Relaxed structures: In0.375Al0.625As/In0.9375Ga0.0625As0.4375P0.5625 on InAs0.1875P0.8125(001)

Each layer is strained to the substrate's lattice, and an alloy is one quasirandom cell.

Bulk In0.375Al0.625As, strained in its (001) plane (In0.375Al0.625As), relaxed in r2SCAN+rVV10:
{"group": "Pm", "cell": {"a": 8.376, "b": 8.376, "c": 11.414, "beta": 90.0}, "sites": [["Al", "1a", 0.5038, 0, 0.0574], ["Al", "1b", 0.5039, 0.5, 0.5671], ["Al", "1b", 0.5039, 0.5, 0.058], ["Al", "1b", 0.9963, 0.5, 0.0587], ["Al", "2c", 0.254, 0.2537, 0.8175], ["Al", "2c", 0.746, 0.2537, 0.3077], ["Al", "2c", 0.7467, 0.2537, 0.8166], ["As", "1a", 0.2496, 0, 0.4375], ["As", "1a", 0.2629, 0, 0.9323], ["As", "1a", 0.7369, 0, 0.9276], ["As", "1a", 0.7495, 0, 0.422], ["As", "1b", 0.2502, 0.5, 0.9418], ["As", "1b", 0.2622, 0.5, 0.4476], ["As", "1b", 0.7362, 0.5, 0.432], ["As", "1b", 0.7501, 0.5, 0.9373], ["As", "2c", 0.5016, 0.263, 0.6956], ["As", "2c", 0.5121, 0.2501, 0.1753], ["As", "2c", 0.9883, 0.263, 0.1852], ["As", "2c", 0.9992, 0.2499, 0.7054], ["In", "1a", 0.5048, 0, 0.5671], ["In", "1a", 0.9945, 0, 0.5671], ["In", "1a", 0.9964, 0, 0.058], ["In", "1b", 0.9947, 0.5, 0.5672], ["In", "2c", 0.2542, 0.2544, 0.3074]]}

Bulk In0.9375Ga0.0625As0.4375P0.5625, strained in its (001) plane (7 As, 1 Ga, 15 In and 9 P atoms), relaxed in r2SCAN+rVV10:
32
Lattice="8.3764 0 0 0 8.3764 0 0 0 11.9322" pbc="T T T"
In 4.166 8.302 0.665
In 0.017 8.351 0.714
In 0.009 4.212 0.803
In 4.174 4.254 0.755
P 6.265 4.215 2.232
As 6.264 8.351 2.233
P 2.108 4.206 2.26
As 2.109 8.363 2.265
In 2.142 2.14 3.747
In 6.235 2.144 3.731
In 2.095 6.241 3.789
In 6.28 6.235 3.774
P 4.194 6.264 5.233
P 8.37 6.261 5.231
As 0.005 2.116 5.262
P 4.185 2.118 5.264
In 4.173 4.211 6.739
In 8.358 8.312 6.731
In 4.208 8.361 6.682
In 0.021 4.255 6.787
P 6.27 4.203 8.18
P 6.267 8.36 8.182
P 2.114 4.304 8.266
As 2.112 8.264 8.271
In 2.096 2.144 9.648
In 6.279 2.1 9.608
Ga 2.147 6.228 9.69
In 6.233 6.273 9.658
As 0.092 6.253 11.08
P 4.094 6.25 11.082
As 4.199 2.115 11.178
As 8.364 2.119 11.174

A superlattice of the two layers (15 Al, 34 As, 1 Ga, 32 In and 14 P atoms), relaxed in r2SCAN:
96
Lattice="8.3764 0 0 0 8.3764 0 0 0 35.0274" pbc="T T T"
Al 4.192 4.223 0.66
Al 8.372 4.259 0.692
Al 4.19 8.338 0.654
In 8.372 8.31 0.712
As 2.105 4.298 2.009
As 6.27 4.3 2.017
As 2.221 8.274 2.12
As 6.153 8.272 2.127
In 2.134 2.131 3.507
In 6.241 2.131 3.511
Al 2.136 6.25 3.523
Al 6.239 6.25 3.529
As 0.001 6.28 4.817
As 0 2.09 4.99
As 4.186 6.167 4.951
As 4.186 2.197 5.115
In 0 4.228 6.474
Al 4.187 4.218 6.481
In 0 8.33 6.475
In 4.187 8.335 6.483
As 2.202 4.203 7.942
As 6.173 4.203 7.941
As 2.092 8.371 8.057
As 6.283 8.371 8.056
Al 2.126 2.13 9.332
Al 6.25 2.13 9.331
Al 2.126 6.255 9.323
Al 6.249 6.255 9.322
As -0.001 2.209 10.631
As -0.001 6.169 10.581
As 4.188 6.285 10.704
As 4.188 2.097 10.753
Al 0 4.219 12.064
Al 4.188 4.221 12.081
Al 4.188 8.348 12.091
In 0 8.351 12.052
As 2.09 4.289 13.415
As 6.286 4.288 13.415
As 2.185 8.284 13.517
As 6.191 8.285 13.517
In 2.111 2.128 14.926
In 6.266 2.129 14.926
Al 2.099 6.256 14.915
Al 6.278 6.255 14.913
As 4.189 6.235 16.269
As -0.001 6.255 16.262
As 0 2.116 16.448
As 4.188 2.13 16.486
In 4.191 8.311 17.879
In 8.375 8.329 17.893
In 0.002 4.231 17.976
In 4.186 4.249 17.998
As 2.101 8.348 19.442
P 2.091 4.222 19.456
P 6.285 4.214 19.451
As 6.277 8.355 19.454
In 2.131 2.135 20.928
In 6.249 2.144 20.947
In 2.092 6.246 20.995
In 6.286 6.236 20.987
P 4.193 6.264 22.437
P 8.373 6.262 22.445
As 0.015 2.114 22.474
P 4.177 2.118 22.453
In 4.171 4.208 23.939
In 8.361 8.312 23.942
In 4.205 8.364 23.884
In 0.024 4.254 23.996
P 6.269 4.201 25.385
P 6.266 8.359 25.384
P 2.115 4.302 25.474
As 2.113 8.265 25.478
In 6.282 2.096 26.812
In 2.095 2.142 26.856
Ga 2.147 6.227 26.895
In 6.236 6.275 26.864
As 0.094 6.253 28.295
P 4.094 6.256 28.285
As 4.2 2.106 28.378
As 8.364 2.116 28.385
In 4.16 8.302 29.811
In 0.008 4.208 29.949
In 4.174 4.25 29.872
In 0.02 8.352 29.865
P 2.125 4.194 31.386
P 6.247 4.211 31.361
As 6.26 8.349 31.378
As 2.11 8.368 31.426
In 6.206 2.145 32.866
In 2.168 2.152 32.907
In 2.115 6.221 32.918
In 6.259 6.226 32.908
P 8.372 6.173 34.333
As 8.365 2.199 34.375
P 4.19 6.269 34.414
P 4.198 2.104 34.478
